Relaxed structures from a DFT study of these cases:
- Fe on Ga's site with added H near the interface of amorphous Al2O3 on amorphous InGaZnO4
- Fe on Ga's site near the interface of amorphous Al2O3 on amorphous InGaZnO4

They can include metastable forms and reference structures, such as a clean host or a free molecule. Learned potentials proposed many of the starting structures, and made any amorphous part.

A periodic cell (Al52FeGa19HIn20O158Zn20, charge +2, net moment 4 μB), relaxed in r2SCAN:
271
Lattice="11 0 0 0 11 0 0 0 25.6374" pbc="T T T"
O 7.579 9.496 0.236
Ga 8.309 3.765 0.316
O 0.282 9.932 0.254
In 2.59 3.97 0.499
Zn 6.955 0.27 0.691
Zn 3.555 0.559 0.684
O 5.71 7.203 0.669
Ga 5.706 5.318 1.081
O 8.978 5.344 1.101
In 3.585 7.527 1.093
In 9.415 9.104 1.06
O 5.866 3.249 1.184
In 10.954 6.161 1.171
O 1.398 7.735 1.154
O 3.852 5.396 1.353
O 9.094 2.679 1.62
Zn -0.001 2.918 1.642
O 3.344 9.841 1.62
O 3.098 2.223 1.653
O 0.423 0.992 1.754
Zn 1.466 9.659 1.851
O 0.932 4.5 2.205
O 5.838 0.312 2.378
O 8.789 10.623 2.476
Ga 5.793 2.147 2.584
O 9.638 7.566 2.559
O 6.401 5.584 2.882
Zn 8.451 5.834 2.946
Ga 10.362 0.337 3.083
O 4.291 7.726 3.112
Ga 2.84 2.055 3.444
Zn 8.844 2.912 3.507
O 0.393 9.76 3.51
In 4.28 9.913 3.502
O 1.035 6.75 3.762
O 7.147 2.138 3.854
O 4.589 2.729 3.902
Zn 4.964 4.736 3.955
Ga 1.336 4.906 3.987
Ga 10.72 8.022 3.997
In 7.363 10.947 4.128
O 2.937 0.41 4.208
O 9.348 4.579 4.275
Zn 2.855 7.169 4.28
In 6.029 7.348 4.299
O 1.651 3.042 4.396
O 10.104 1.497 4.495
O 6.017 9.412 4.502
O 3.201 5.237 4.608
O 7.918 6.935 5.034
Zn 1.602 10.241 5.016
O 2.949 8.876 5.157
Ga 5.724 2.466 5.486
O 8.733 10.091 5.501
Zn 0.107 2.986 5.648
O 6.141 4.285 5.555
O 10.65 8.186 5.812
O 6.55 0.919 5.946
O 0.835 4.924 5.925
In 8.257 5.022 5.961
O 5.071 6.868 6.161
In 2.782 4.087 6.396
In 9.757 0.576 6.472
O 4.145 2.397 6.624
In 8.635 8.272 6.604
Zn 0.258 6.552 6.72
O 0.834 10.799 6.727
In 3.857 8.313 6.948
O 9.72 2.655 7.04
Zn 2.722 0.961 7.083
O 1.502 2.561 7.198
Zn 5.66 5.416 7.351
O 9.383 6.334 7.397
O 4.132 10.431 7.356
O 1.728 7.68 7.607
In 6.329 10.835 7.658
O 7.412 4.448 7.807
Ga 0.786 9.288 7.807
O 7.024 8.848 7.863
O 8.397 0.448 8.124
O 3.98 4.56 8.13
In 8.062 2.573 8.514
Ga 4.403 2.697 8.548
O 10.095 9.101 8.58
O 6.053 1.861 8.67
In 0.206 3.058 8.769
Zn 8.548 5.519 9.015
O 4.139 8.311 9.075
O 3.281 1.207 9.175
Ga 3.836 10.226 9.235
O 5.878 6.108 9.304
O 1.917 9.753 9.326
O 10.875 1.157 9.552
Zn 2.19 7.639 9.584
O 9.428 3.826 9.661
In 6.254 8.125 9.674
O 5.615 10.37 9.929
In 9.303 10.928 9.95
O 1.677 3.841 10.05
Zn 1.538 0.477 10.071
Ga 4.45 5.266 10.057
Ga 9.978 7.954 10.064
O 8.328 7.096 10.196
O 0.419 6.908 10.319
O 4.502 3.416 10.398
Zn 6.084 1.28 10.569
O 8.031 1.506 10.587
O 3.029 6.32 10.754
Ga 2.881 2.824 11.079
O 9.782 9.396 11.272
In 1.092 5.295 11.51
O 2.124 1.286 11.687
In 9.156 2.821 11.732
O 3.425 9.184 11.848
O 5.122 5.927 12.035
Zn 7.983 6.336 11.978
Fe 4.2 7.421 11.982
O 5.893 8.35 11.963
O 5.163 1.189 12.232
O 10.874 3.733 12.272
Zn 5.09 10.265 12.283
O 8.055 4.543 12.358
O 2.864 3.916 12.653
O 10.112 1.066 12.783
Ga 0.918 1.204 13.065
Ga 9.852 9.005 13.077
O 8.362 7.802 13.203
Ga 2.286 9.115 13.329
H 2.357 3.415 13.35
O 0.575 8.256 13.369
Zn 4.339 4.875 13.501
O 3.271 7.258 13.498
O 0.741 5.587 13.596
Ga 5.913 2.015 13.658
O 7.775 2.19 13.705
Ga 6.704 8.387 13.777
O 1.544 10.727 13.94
O 5.864 3.82 13.988
Al 7.723 4.072 14.034
O 6.272 10.156 14.017
Al 0.053 4.025 14.071
O 1.165 2.604 14.212
Al 0.68 6.966 14.614
O 9.529 9.934 14.593
In 9.257 1.048 14.774
O 9.421 3.845 14.801
O 7.46 5.606 14.996
O 3.153 9.202 15.049
O 5.74 7.604 15.22
O 5.319 1.435 15.349
O 4.148 5.692 15.359
Al 3.685 7.502 15.372
O 10.222 7.204 15.553
Al 6.174 10.904 15.632
O 1.999 6.785 15.723
Al 2.006 10.41 15.697
O 3.097 3.418 15.807
Al 5.853 5.702 15.854
Al 1.419 2.523 16.041
O 0.675 4.274 16.001
Al 8.658 6.472 16.034
Al 9.869 8.949 16.046
Al 2.454 5.058 16.094
O 7.811 0.287 16.197
O 2.267 1.01 16.282
O 10.56 1.896 16.305
O 8.218 8.235 16.332
Al 4.617 2.755 16.403
O 0.505 9.627 16.367
Al 9.814 3.556 16.638
O 5.78 4.093 16.759
O 5.536 9.736 16.775
Al 6.558 8.234 16.944
O 8.097 2.77 17.201
O 8.925 5.121 17.166
O 3.965 7.658 17.295
O 6.666 6.409 17.361
Al 7.306 4.276 17.632
O 2.746 10.15 17.632
Al 7.906 1.119 17.762
O 4.307 1.94 17.919
O 2.52 5.212 17.855
Al 4.213 9.306 17.862
O 1.533 2.587 18.032
Al 2.645 1.063 18.135
Al 0.993 9.574 18.093
Al 2.752 6.87 18.362
O 10.319 3.493 18.47
O 6.493 0.526 18.639
O 1.393 7.942 18.572
O 10.206 9.09 18.562
O 9.359 0.797 18.715
Al 10.911 1.795 18.703
Al 1.17 4.303 18.665
O 6.78 8.515 18.712
O 0.909 0.213 18.822
O 0.123 5.735 18.878
Al 7.221 6.789 19.147
Al 9.466 5.036 19.224
O 7.491 4.724 19.326
O 8.958 6.825 19.319
Al 10.709 7.429 19.283
Al 5.129 1.512 19.473
O 4.565 9.338 19.632
Al 9.49 10.296 19.66
Al 6.397 9.969 19.808
O 3.35 0.878 19.871
O 3.48 6.732 19.961
O 5.969 6.386 20.341
O 1.894 4.242 20.355
O 0.471 1.923 20.458
O 6.001 2.801 20.453
O 8.007 10.202 20.522
Al 1.002 0.198 20.727
Al 6.164 4.622 20.797
Al 4.864 7.758 20.762
O 2.084 9.755 20.846
O 5.574 0.352 20.878
O 9.793 4.702 20.949
O 0.123 7.472 21.007
Al 3.776 10.472 20.959
Al 2.966 5.475 21.082
O 10.466 10.379 21.08
Al 1.316 3.005 21.503
O 6.226 8.781 21.451
O 4.397 4.575 21.644
Al 6.61 1.661 21.829
Al 0.072 5.786 21.833
Al 1.677 8.177 21.785
O 3.632 8.255 22.017
Al 7.605 9.626 22.149
O 1.843 6.287 22.172
O 8.277 2.348 22.258
O 7.201 4.865 22.304
Al 8.881 4.2 22.399
O 1.02 0.48 22.535
O 2.712 2.463 22.511
O 0.458 3.991 22.654
O 3.882 10.94 22.768
Al 4.16 3.379 22.931
Al 10.621 10.254 22.877
O 6.992 0.11 23.015
O 9.077 9.09 22.997
O 5.624 2.404 23.138
O 9.795 5.948 23.099
Al 2.486 0.861 23.319
O 0.781 8.87 23.283
O 5.038 6.449 23.606
Al 4.156 7.919 23.649
Al 6.594 5.772 23.713
Al 9.291 7.473 23.773
Al 5.36 10.841 23.761
Al 8.719 1.735 23.881
O 10.017 0.547 24.192
O 9.326 3.554 24.214
O 7.592 7.18 24.204
Al 0.111 3.955 24.346
O 5.372 9.134 24.26
O 4.077 3.495 24.698
O 2.84 8.06 24.784
O 2.155 0.546 24.978
Al 5.73 2.661 25.03
Al 1.056 8.412 25.024
O 6.708 4.622 25.103
O 5.209 0.825 25.25
O 7.517 1.966 25.192
O 1.008 5.169 25.231
O 10.279 7.679 25.242
Al 6.569 8.235 25.212
O 0.599 2.597 25.359
Al 0.451 0.763 25.512

A periodic cell (Al52FeGa19HIn20O158Zn20, net moment 4 μB), relaxed in r2SCAN:
271
Lattice="11 0 0 0 11 0 0 0 25.6374" pbc="T T T"
O 7.589 9.495 0.216
O 0.297 9.932 0.244
Ga 8.301 3.772 0.324
In 2.577 3.961 0.496
Zn 6.977 0.271 0.697
Zn 3.572 0.549 0.694
O 5.71 7.195 0.659
Ga 5.699 5.309 1.084
O 8.965 5.352 1.101
In 3.577 7.518 1.095
O 1.393 7.731 1.14
In 9.423 9.101 1.062
O 5.867 3.238 1.177
In 10.949 6.159 1.185
O 3.845 5.392 1.317
O 3.093 2.219 1.637
O 9.087 2.68 1.611
O 3.354 9.812 1.585
O 0.416 0.986 1.749
Zn 10.991 2.909 1.655
Zn 1.476 9.649 1.86
O 0.933 4.491 2.189
O 5.831 0.306 2.342
O 8.796 10.626 2.448
Ga 5.802 2.134 2.583
O 9.651 7.559 2.551
O 6.388 5.556 2.872
Zn 8.443 5.834 2.97
Ga 10.371 0.313 3.093
O 4.267 7.698 3.108
Ga 2.833 2.037 3.431
Zn 8.849 2.887 3.515
O 0.405 9.743 3.513
In 4.276 9.882 3.488
O 1.054 6.74 3.74
O 7.155 2.105 3.848
O 4.583 2.696 3.892
Zn 4.968 4.705 3.975
Ga 1.334 4.891 3.983
Ga 10.731 8.002 4.002
O 2.902 0.362 4.12
In 7.37 10.926 4.127
O 9.349 4.563 4.262
Zn 2.868 7.147 4.342
In 6.012 7.32 4.307
O 1.628 3.017 4.366
O 6.035 9.379 4.429
O 10.098 1.479 4.487
O 3.194 5.203 4.59
O 7.912 6.895 5.013
Zn 1.619 10.224 5.05
O 2.978 8.87 5.184
Ga 5.688 2.422 5.503
O 6.135 4.237 5.549
O 8.758 10.06 5.465
Zn 0.102 2.959 5.649
O 10.645 8.14 5.809
O 6.476 0.843 5.915
O 0.828 4.902 5.907
In 8.262 4.987 5.969
O 5.023 6.855 6.146
In 2.77 4.057 6.397
In 9.758 0.54 6.482
O 4.111 2.334 6.612
In 8.627 8.249 6.603
Zn 0.249 6.519 6.745
O 0.818 10.755 6.746
O 9.704 2.63 7.028
In 3.857 8.308 7.013
Zn 2.687 0.932 7.193
O 1.477 2.522 7.186
Zn 5.635 5.403 7.343
O 9.371 6.305 7.398
O 4.054 10.419 7.466
O 1.73 7.652 7.623
In 6.274 10.833 7.688
O 7.4 4.421 7.804
O 6.969 8.829 7.804
Ga 0.771 9.257 7.856
O 8.372 0.418 8.111
O 3.976 4.532 8.07
In 8.064 2.552 8.508
Ga 4.414 2.724 8.526
O 6.05 1.862 8.636
O 10.065 9.035 8.589
In 0.204 3.018 8.778
Zn 8.512 5.508 9.024
O 5.899 6.134 9.227
O 4.128 8.287 9.175
O 3.268 1.274 9.28
O 1.879 9.732 9.358
Ga 3.799 10.189 9.378
O 10.847 1.115 9.565
Zn 2.196 7.535 9.586
O 9.427 3.811 9.652
In 6.297 8.153 9.679
O 5.631 10.402 9.895
O 1.687 3.786 10.035
In 9.256 10.888 9.951
Ga 9.952 7.889 10.097
Zn 1.485 0.417 10.16
Ga 4.641 5.272 10.225
O 8.285 7.061 10.222
O 0.431 6.872 10.334
O 4.576 3.41 10.377
Zn 6.072 1.308 10.561
O 8.024 1.51 10.589
O 3.076 6.234 10.782
Ga 2.934 2.754 10.996
O 9.767 9.357 11.276
In 1.166 5.252 11.5
O 2.101 1.296 11.717
In 9.169 2.853 11.702
O 3.374 9.45 11.789
O 5.405 5.909 11.932
Zn 7.504 6.266 11.934
Fe 4.169 7.517 11.889
O 5.92 8.47 11.97
O 5.178 1.238 12.249
O 10.889 3.758 12.277
Zn 5.079 10.319 12.33
O 8.071 4.52 12.376
O 2.966 3.896 12.593
O 10.099 1.12 12.798
Ga 0.903 1.241 13.083
Ga 9.802 8.89 13.059
O 8.309 7.711 13.209
H 2.482 3.43 13.316
O 0.586 8.269 13.342
Ga 2.303 9.191 13.296
Zn 4.448 4.949 13.371
O 3.283 7.399 13.481
O 0.877 5.558 13.618
Ga 5.919 2.036 13.689
O 7.775 2.192 13.794
Ga 6.699 8.43 13.751
O 5.87 3.835 14.027
Al 7.742 4.066 14.045
O 1.48 10.75 13.973
Al 0.075 4.044 14.059
O 6.289 10.197 14.056
O 1.169 2.628 14.238
O 9.501 9.902 14.546
Al 0.744 6.981 14.564
In 9.265 1.022 14.771
O 9.45 3.911 14.813
O 7.449 5.586 15.028
O 3.149 9.265 15.074
O 5.759 7.628 15.231
O 4.141 5.719 15.291
Al 3.679 7.544 15.322
O 5.323 1.451 15.386
O 10.251 7.2 15.475
O 2.006 6.823 15.745
Al 1.97 10.431 15.698
Al 6.19 10.928 15.662
O 3.094 3.431 15.829
Al 5.83 5.717 15.844
Al 8.703 6.457 15.968
Al 9.874 8.932 15.98
Al 1.42 2.545 16.053
O 0.681 4.29 16.052
Al 2.467 5.084 16.068
O 7.836 0.288 16.228
O 2.249 1.021 16.305
O 10.55 1.911 16.319
Al 4.613 2.775 16.415
O 8.257 8.198 16.357
O 0.47 9.645 16.39
Al 9.825 3.584 16.634
O 5.751 4.12 16.781
O 5.556 9.749 16.796
Al 6.573 8.228 16.933
O 8.088 2.814 17.2
O 8.941 5.16 17.174
O 3.971 7.675 17.283
O 6.635 6.405 17.385
Al 7.299 4.335 17.612
O 2.734 10.164 17.664
Al 7.915 1.161 17.767
O 2.533 5.23 17.842
Al 4.207 9.318 17.843
O 4.298 1.952 17.932
Al 2.638 1.071 18.145
O 1.533 2.599 18.053
Al 0.979 9.586 18.112
Al 2.753 6.891 18.336
O 10.318 3.513 18.474
O 6.501 0.555 18.642
Al 1.172 4.327 18.637
O 1.391 7.952 18.576
O 10.219 9.108 18.632
O 9.355 0.834 18.74
Al 10.912 1.819 18.71
O 6.797 8.528 18.71
O 0.897 0.23 18.839
O 0.125 5.754 18.887
Al 7.224 6.803 19.145
Al 9.467 5.05 19.223
O 7.495 4.734 19.325
Al 10.706 7.445 19.301
O 8.958 6.833 19.353
Al 5.129 1.526 19.473
O 4.569 9.351 19.623
Al 9.492 10.33 19.679
Al 6.4 9.983 19.792
O 3.342 0.892 19.886
O 3.483 6.749 19.944
O 1.896 4.26 20.341
O 5.972 6.397 20.342
O 0.468 1.94 20.473
O 6.005 2.809 20.455
O 8.002 10.225 20.526
Al 1.002 0.215 20.739
Al 4.866 7.771 20.747
Al 6.173 4.631 20.784
O 2.08 9.764 20.849
O 5.572 0.36 20.873
O 9.8 4.701 20.95
O 0.126 7.479 21.023
Al 3.775 10.478 20.954
Al 2.972 5.489 21.06
O 10.457 10.414 21.105
O 6.227 8.788 21.445
Al 1.327 3.026 21.494
O 4.398 4.582 21.627
Al 6.61 1.663 21.827
Al 0.08 5.79 21.834
Al 1.681 8.185 21.788
O 3.637 8.264 22.01
Al 7.603 9.632 22.146
O 1.856 6.294 22.165
O 8.279 2.349 22.255
O 7.204 4.87 22.297
Al 8.882 4.206 22.396
O 1.032 0.486 22.546
O 2.721 2.473 22.5
O 0.476 4.006 22.656
O 3.886 10.945 22.765
Al 4.166 3.393 22.923
Al 10.626 10.264 22.891
O 6.985 0.111 23.009
O 9.075 9.093 22.994
O 5.63 2.419 23.13
O 9.794 5.954 23.093
Al 2.498 0.876 23.323
O 0.784 8.876 23.283
O 5.036 6.441 23.587
Al 4.156 7.91 23.643
Al 6.593 5.769 23.71
Al 9.289 7.477 23.771
Al 5.36 10.833 23.761
Al 8.728 1.747 23.882
O 10.019 0.552 24.192
O 9.328 3.56 24.203
O 7.588 7.178 24.195
Al 0.11 3.959 24.347
O 5.372 9.125 24.253
O 4.073 3.494 24.688
O 2.838 8.046 24.77
O 2.169 0.56 24.98
Al 5.728 2.657 25.026
Al 1.057 8.408 25.025
O 6.704 4.616 25.093
O 5.21 0.826 25.234
O 7.519 1.966 25.182
O 0.999 5.177 25.227
O 10.276 7.682 25.234
Al 6.571 8.233 25.213
O 0.596 2.599 25.355
Al 0.464 0.764 25.52

A periodic cell (Al52FeGa19HIn20O158Zn20, charge +1, net moment 3 μB), relaxed in r2SCAN:
271
Lattice="11 0 0 0 11 0 0 0 25.6374" pbc="T T T"
O 7.582 9.491 0.227
O 0.287 9.927 0.249
Ga 8.304 3.763 0.32
In 2.582 3.96 0.5
Zn 6.955 0.264 0.686
Zn 3.561 0.55 0.688
O 5.712 7.196 0.666
Ga 5.701 5.311 1.082
O 8.974 5.339 1.104
In 3.583 7.521 1.088
O 1.397 7.729 1.144
In 9.418 9.098 1.059
O 5.862 3.239 1.181
In 10.953 6.155 1.178
O 3.847 5.393 1.331
O 3.092 2.215 1.648
O 9.088 2.672 1.618
Zn 10.992 2.905 1.647
O 3.349 9.823 1.602
O 0.417 0.982 1.752
Zn 1.471 9.651 1.853
O 0.931 4.484 2.195
O 5.833 0.3 2.359
O 9.644 7.556 2.549
O 8.798 10.613 2.47
Ga 5.8 2.131 2.582
O 6.394 5.567 2.877
Zn 8.446 5.826 2.958
Ga 10.371 0.316 3.093
O 4.289 7.71 3.103
Ga 2.838 2.036 3.441
Zn 8.85 2.892 3.514
O 0.403 9.742 3.511
In 4.276 9.893 3.495
O 1.046 6.732 3.731
O 7.156 2.11 3.845
O 4.59 2.7 3.896
Zn 4.975 4.71 3.968
Ga 1.337 4.889 3.982
Ga 10.73 8 3.988
In 7.372 10.93 4.129
O 2.912 0.374 4.168
O 9.345 4.564 4.274
Zn 2.864 7.143 4.287
In 6.021 7.332 4.305
O 1.642 3.022 4.383
O 10.108 1.479 4.497
O 6.025 9.396 4.471
O 3.202 5.21 4.584
O 7.916 6.913 5.018
Zn 1.604 10.212 5.045
O 2.956 8.853 5.154
Ga 5.709 2.437 5.497
O 6.148 4.252 5.548
O 8.756 10.075 5.487
Zn 0.107 2.971 5.653
O 10.648 8.144 5.793
O 6.54 0.886 5.935
O 0.839 4.915 5.914
In 8.256 5.007 5.967
O 5.049 6.852 6.15
In 2.783 4.063 6.387
In 9.768 0.55 6.49
O 4.135 2.351 6.608
In 8.647 8.255 6.598
Zn 0.27 6.541 6.74
O 0.828 10.757 6.75
O 9.718 2.633 7.036
In 3.846 8.299 6.964
Zn 2.719 0.95 7.124
O 1.49 2.535 7.187
Zn 5.636 5.406 7.367
O 9.386 6.316 7.396
O 4.09 10.421 7.365
O 1.733 7.673 7.636
In 6.316 10.832 7.668
O 7.412 4.441 7.806
O 7.009 8.83 7.808
Ga 0.8 9.281 7.889
O 8.398 0.427 8.13
O 3.973 4.537 8.067
In 8.069 2.563 8.508
Ga 4.416 2.734 8.539
O 6.06 1.882 8.649
O 10.09 9.067 8.602
In 0.219 3.035 8.781
Zn 8.535 5.518 9.024
O 4.146 8.311 9.089
O 3.298 1.232 9.209
O 5.889 6.12 9.273
Ga 3.837 10.223 9.259
O 1.928 9.752 9.373
O 10.89 1.117 9.535
O 9.435 3.815 9.645
Zn 2.253 7.571 9.623
In 6.271 8.15 9.652
O 5.653 10.398 9.83
In 9.301 10.916 9.966
Zn 1.552 0.476 10.117
O 1.685 3.803 10.054
Ga 9.957 7.909 10.095
O 8.291 7.079 10.204
Ga 4.592 5.308 10.26
O 0.436 6.905 10.329
O 4.548 3.434 10.39
Zn 6.092 1.275 10.553
O 8.042 1.511 10.588
O 3.067 6.261 10.814
Ga 2.925 2.818 11.062
O 9.749 9.371 11.278
In 1.165 5.3 11.516
O 2.144 1.302 11.713
In 9.162 2.864 11.714
Zn 7.542 6.307 11.932
O 5.95 8.47 11.922
O 3.449 9.318 11.884
O 5.344 5.984 11.997
Fe 4.284 7.553 12.018
O 5.186 1.238 12.23
O 10.887 3.769 12.261
O 8.047 4.545 12.351
Zn 5.048 10.337 12.397
O 2.944 3.917 12.644
O 10.111 1.111 12.775
Ga 0.918 1.219 13.07
Ga 9.8 8.914 13.066
O 8.31 7.731 13.2
Ga 2.281 9.114 13.322
H 2.453 3.436 13.357
Zn 4.395 4.99 13.43
O 0.557 8.247 13.357
O 3.239 7.305 13.49
O 0.835 5.561 13.624
Ga 5.911 2.062 13.67
O 7.771 2.207 13.746
Ga 6.703 8.42 13.766
O 1.502 10.723 13.944
O 5.86 3.86 14.001
Al 7.734 4.088 14.029
O 6.27 10.184 14.046
Al 0.064 4.033 14.052
O 1.164 2.615 14.22
Al 0.709 6.965 14.597
O 9.496 9.916 14.552
In 9.256 1.039 14.756
O 9.436 3.89 14.796
O 7.45 5.6 15.017
O 3.137 9.229 15.07
O 5.743 7.621 15.217
O 4.137 5.708 15.338
Al 3.666 7.518 15.338
O 5.316 1.456 15.357
O 10.227 7.205 15.51
Al 1.973 10.419 15.688
Al 6.175 10.931 15.654
O 3.085 3.423 15.82
Al 5.836 5.707 15.849
O 1.989 6.805 15.757
Al 1.41 2.531 16.043
O 0.669 4.276 16.037
Al 8.674 6.468 16.002
Al 9.859 8.945 15.998
Al 2.451 5.069 16.085
O 7.821 0.293 16.207
O 2.248 1.012 16.288
O 10.546 1.903 16.297
O 8.228 8.222 16.342
Al 4.606 2.769 16.409
O 0.47 9.643 16.377
Al 9.821 3.575 16.627
O 5.76 4.105 16.773
O 5.538 9.75 16.785
Al 6.553 8.233 16.934
O 8.092 2.795 17.196
O 8.931 5.143 17.17
O 3.967 7.668 17.289
O 6.645 6.409 17.371
Al 7.301 4.305 17.619
O 2.728 10.158 17.65
Al 7.912 1.144 17.761
Al 4.2 9.314 17.848
O 4.297 1.94 17.92
O 2.524 5.216 17.852
O 1.526 2.587 18.043
Al 2.634 1.063 18.136
Al 0.975 9.58 18.1
Al 2.746 6.88 18.341
O 10.314 3.502 18.471
O 6.497 0.545 18.637
Al 1.166 4.313 18.648
O 1.386 7.947 18.572
O 10.208 9.099 18.605
O 9.353 0.817 18.729
Al 10.907 1.807 18.713
O 6.782 8.523 18.707
O 0.894 0.22 18.835
O 0.12 5.743 18.884
Al 7.218 6.798 19.141
Al 9.462 5.042 19.221
O 7.488 4.728 19.323
O 8.953 6.828 19.335
Al 10.703 7.437 19.292
Al 5.125 1.52 19.468
O 4.562 9.348 19.625
Al 9.487 10.315 19.67
Al 6.394 9.978 19.795
O 3.341 0.887 19.877
O 3.475 6.742 19.948
O 1.891 4.248 20.347
O 5.966 6.392 20.339
O 0.464 1.929 20.471
O 5.998 2.805 20.453
O 7.999 10.213 20.522
Al 0.997 0.204 20.735
Al 4.859 7.765 20.747
Al 6.166 4.627 20.787
O 5.569 0.357 20.872
O 9.792 4.7 20.948
O 2.079 9.759 20.851
O 0.12 7.475 21.016
Al 3.772 10.478 20.952
Al 2.965 5.481 21.065
O 10.455 10.397 21.096
O 6.22 8.784 21.446
Al 1.32 3.014 21.499
O 4.394 4.58 21.635
Al 6.605 1.662 21.825
Al 0.072 5.785 21.83
Al 1.676 8.178 21.785
O 3.631 8.252 22.012
Al 7.599 9.627 22.144
O 1.845 6.287 22.166
O 8.274 2.347 22.256
O 7.199 4.865 22.3
Al 8.879 4.201 22.396
O 1.022 0.479 22.544
O 2.714 2.466 22.507
O 0.462 3.995 22.654
O 3.881 10.94 22.765
Al 4.16 3.386 22.926
Al 10.619 10.256 22.885
O 6.985 0.109 23.01
O 9.07 9.088 22.996
O 5.624 2.411 23.133
O 9.792 5.947 23.095
Al 2.489 0.866 23.321
O 0.778 8.868 23.283
O 5.035 6.44 23.607
Al 4.155 7.911 23.643
Al 6.592 5.766 23.713
Al 9.288 7.472 23.77
Al 5.357 10.834 23.757
Al 8.719 1.737 23.88
O 10.013 0.545 24.195
O 9.324 3.553 24.211
O 7.589 7.174 24.2
Al 0.108 3.953 24.346
O 5.37 9.126 24.256
O 4.072 3.49 24.694
O 2.838 8.053 24.775
O 2.16 0.548 24.98
Al 5.726 2.657 25.027
Al 1.054 8.405 25.023
O 6.705 4.615 25.101
O 5.207 0.822 25.24
O 7.514 1.962 25.188
O 1.002 5.167 25.229
O 10.275 7.676 25.238
Al 6.569 8.229 25.211
O 0.595 2.593 25.357
Al 0.454 0.759 25.515
